Relaxed crystal structures

Nb2Mn3Al (P63/mmc), no spin, relaxed in r2SCAN:
{"group": "P6_3/mmc", "cell": {"a": 4.817, "c": 8.081}, "sites": [["Nb", "4f", "1/3", "2/3", 0.067], ["Mn", "6h", 0.8232, 0.6464, 0.25], ["Al", "2a", 0, 0, 0]]}
